Relaxed structures: Fm-3m Rh(111) on Fm-3m Th(111)

7 cells of Rh(111) on 4 of Th(111), with [12-3] along [10-1]; the film is strained by +0.0% and +0.0% in the plane and +0.2% along its normal. The learned potential PET-MAD placed the film on the substrate, for up to three pairs of terminations. DFT then relaxed up to 6 Å on each side of the interface, with the rest of the substrate held and the rest of the film rigid, and the same atoms of each slab alone.

The slab of Fm-3m Th(111) alone (Th16), relaxed in r2SCAN+rVV10:
16
Lattice="7.102 0 0 -3.551 6.1505 0 0 0 21.6" pbc="T T F"
Th 0 0.036 6.577
Th 3.551 0.036 6.577
Th -1.775 3.111 6.577
Th 1.776 3.111 6.577
Th 1.775 1.033 9.329
Th 5.326 1.033 9.329
Th 0 4.108 9.329
Th 3.551 4.108 9.329
Th -0.005 2.057 12.17
Th 3.547 2.058 12.168
Th -1.779 5.134 12.169
Th 1.771 5.132 12.169
Th -1.729 3.062 15.011
Th 1.823 3.059 15.01
Th -3.505 6.135 15.01
Th 0.049 6.136 15.01

The strained slab of Fm-3m Rh(111) alone (Rh42), relaxed in r2SCAN+rVV10:
42
Lattice="7.102 0 0 -3.551 6.1505 0 0 0 24" pbc="T T F"
Rh 2.139 0.094 6.595
Rh 4.675 0.973 6.595
Rh 0.109 1.852 6.595
Rh 2.646 2.73 6.595
Rh -1.919 3.609 6.596
Rh 0.618 4.487 6.596
Rh 3.154 5.366 6.594
Rh 6.194 0.679 8.734
Rh 1.629 1.558 8.734
Rh 4.166 2.436 8.734
Rh -0.4 3.315 8.735
Rh 2.137 4.194 8.734
Rh -2.429 5.073 8.734
Rh 0.107 5.951 8.734
Rh 0.614 0.388 10.899
Rh 3.151 1.267 10.899
Rh 5.687 2.146 10.899
Rh 1.122 3.024 10.899
Rh 3.658 3.903 10.899
Rh -0.908 4.782 10.899
Rh 1.629 5.66 10.899
Rh 2.137 0.095 13.101
Rh 4.674 0.974 13.101
Rh 0.108 1.853 13.101
Rh 2.644 2.731 13.101
Rh -1.921 3.61 13.101
Rh 0.615 4.489 13.101
Rh 3.152 5.367 13.101
Rh 6.193 0.677 15.266
Rh 1.628 1.556 15.266
Rh 4.164 2.434 15.266
Rh -0.401 3.313 15.266
Rh 2.135 4.192 15.266
Rh -2.43 5.07 15.266
Rh 0.106 5.949 15.266
Rh 0.615 0.384 17.405
Rh 3.152 1.262 17.405
Rh 5.688 2.141 17.405
Rh 1.122 3.02 17.405
Rh 3.659 3.898 17.405
Rh -0.907 4.777 17.405
Rh 1.63 5.656 17.405
